Relaxed surfaces of WSSe (P321)

Miller indices refer to the conventional cell with roughly a = 11.7 Å, c = 13.3 Å. A slab's termination, or an adsorbate's site, needn't be the most stable one. Unless it was free, the lattice is the bulk crystal's, which may come from another functional.

A (0001) slab (26 S, 26 Se and 26 W atoms), relaxed in r2SCAN+rVV10:
78
Lattice="11.6566 0 0 -5.8283 10.0949 0 0 0 24.7634" pbc="T T F"
S 6.725 0.26 7.365
S 3.586 1.034 7.364
S 0.447 1.813 7.365
S 8.968 2.589 7.364
S 5.828 3.365 7.363
S 2.691 4.141 7.365
S -0.448 4.918 7.365
S 8.069 5.694 7.365
S 4.93 6.472 7.364
S 1.793 7.248 7.365
S -1.345 8.024 7.365
S -4.482 8.802 7.365
S 4.035 9.575 7.365
W 1.792 0.52 8.894
W 10.31 1.292 8.894
W 7.175 2.074 8.893
W 4.037 2.844 8.893
W 0.896 3.625 8.894
W -2.24 4.4 8.895
W 6.273 5.176 8.893
W 3.138 5.955 8.895
W 0 6.73 8.894
W -3.137 7.506 8.894
W 5.382 8.283 8.894
W 2.241 9.059 8.894
W -0.898 9.835 8.895
Se 6.726 0.264 10.588
Se 3.584 1.034 10.595
Se 0.443 1.814 10.593
Se 8.969 2.587 10.595
Se 5.828 3.365 10.597
Se 2.694 4.138 10.588
Se -0.446 4.921 10.595
Se 8.065 5.692 10.588
Se 4.932 6.474 10.595
Se 1.789 7.248 10.595
Se -1.343 8.021 10.595
Se -4.479 8.804 10.593
Se 4.036 9.572 10.593
Se 9.864 0.523 14.17
Se 1.349 1.291 14.17
Se 4.485 2.074 14.168
Se 7.618 2.847 14.168
Se -0.897 3.621 14.168
Se 2.237 4.403 14.176
Se 5.382 5.174 14.168
Se -3.134 5.957 14.176
Se 0 6.73 14.167
Se 3.141 7.508 14.168
Se 6.272 8.281 14.17
Se -2.244 9.061 14.168
Se 0.897 9.831 14.176
W 4.93 0.26 15.868
W 8.07 1.036 15.869
W -0.446 1.812 15.869
W 2.691 2.588 15.869
W 5.828 3.365 15.87
W 8.966 4.14 15.868
W 0.445 4.918 15.87
W 3.588 5.695 15.868
W 6.725 6.47 15.869
W -1.791 7.25 15.87
W 1.346 8.021 15.87
W 4.482 8.803 15.869
W -4.036 9.575 15.869
S 9.863 0.52 17.399
S 1.347 1.293 17.399
S 4.483 2.071 17.399
S 7.622 2.847 17.399
S -0.898 3.623 17.399
S 2.241 4.401 17.398
S 5.38 5.177 17.399
S -3.137 5.954 17.398
S 0 6.73 17.4
S 3.14 7.506 17.399
S 6.275 8.282 17.399
S -2.242 9.061 17.399
S 0.896 9.835 17.398

A (0001) slab (26 S, 26 Se and 26 W atoms), relaxed in r2SCAN+rVV10:
78
Lattice="11.6566 0 0 -5.8283 10.0949 0 0 0 24.5654" pbc="T T F"
Se 9.863 0.519 7.366
Se 1.346 1.294 7.366
Se 4.483 2.071 7.366
Se 7.622 2.847 7.366
Se -0.898 3.623 7.366
Se 2.241 4.401 7.366
Se 5.38 5.177 7.366
Se -3.137 5.953 7.366
Se 0 6.73 7.364
Se 3.14 7.506 7.366
Se 6.275 8.282 7.366
Se -2.242 9.061 7.366
Se 0.896 9.835 7.366
W 4.93 0.26 9.065
W 8.07 1.036 9.064
W -0.446 1.812 9.064
W 2.691 2.588 9.064
W 5.828 3.365 9.063
W 8.967 4.14 9.065
W 0.444 4.919 9.062
W 3.588 5.695 9.065
W 6.724 6.47 9.064
W -1.791 7.251 9.062
W 1.346 8.02 9.062
W 4.482 8.803 9.064
W -4.036 9.575 9.064
S 9.864 0.523 10.593
S 1.349 1.291 10.593
S 4.486 2.074 10.596
S 7.617 2.848 10.596
S -0.897 3.621 10.596
S 2.236 4.403 10.586
S 5.382 5.173 10.596
S -3.133 5.957 10.586
S 0 6.73 10.597
S 3.141 7.508 10.596
S 6.271 8.281 10.593
S -2.244 9.061 10.596
S 0.897 9.83 10.586
S 6.726 0.265 13.979
S 3.584 1.034 13.969
S 0.443 1.814 13.972
S 8.969 2.587 13.969
S 5.828 3.365 13.968
S 2.695 4.138 13.979
S -0.446 4.922 13.969
S 8.064 5.692 13.979
S 4.932 6.474 13.969
S 1.789 7.247 13.969
S -1.343 8.02 13.969
S -4.479 8.804 13.972
S 4.036 9.572 13.972
W 1.792 0.52 15.502
W 10.31 1.292 15.502
W 7.175 2.075 15.503
W 4.038 2.844 15.503
W 0.896 3.625 15.502
W -2.24 4.399 15.501
W 6.273 5.176 15.503
W 3.138 5.955 15.501
W 0 6.73 15.503
W -3.137 7.507 15.502
W 5.382 8.283 15.502
W 2.241 9.059 15.502
W -0.898 9.835 15.501
Se 6.725 0.26 17.199
Se 3.586 1.034 17.2
Se 0.447 1.813 17.2
Se 8.968 2.589 17.2
Se 5.828 3.365 17.202
Se 2.691 4.141 17.199
Se -0.448 4.918 17.2
Se 8.069 5.694 17.199
Se 4.93 6.472 17.2
Se 1.793 7.248 17.2
Se -1.345 8.024 17.2
Se -4.482 8.801 17.2
Se 4.035 9.576 17.2
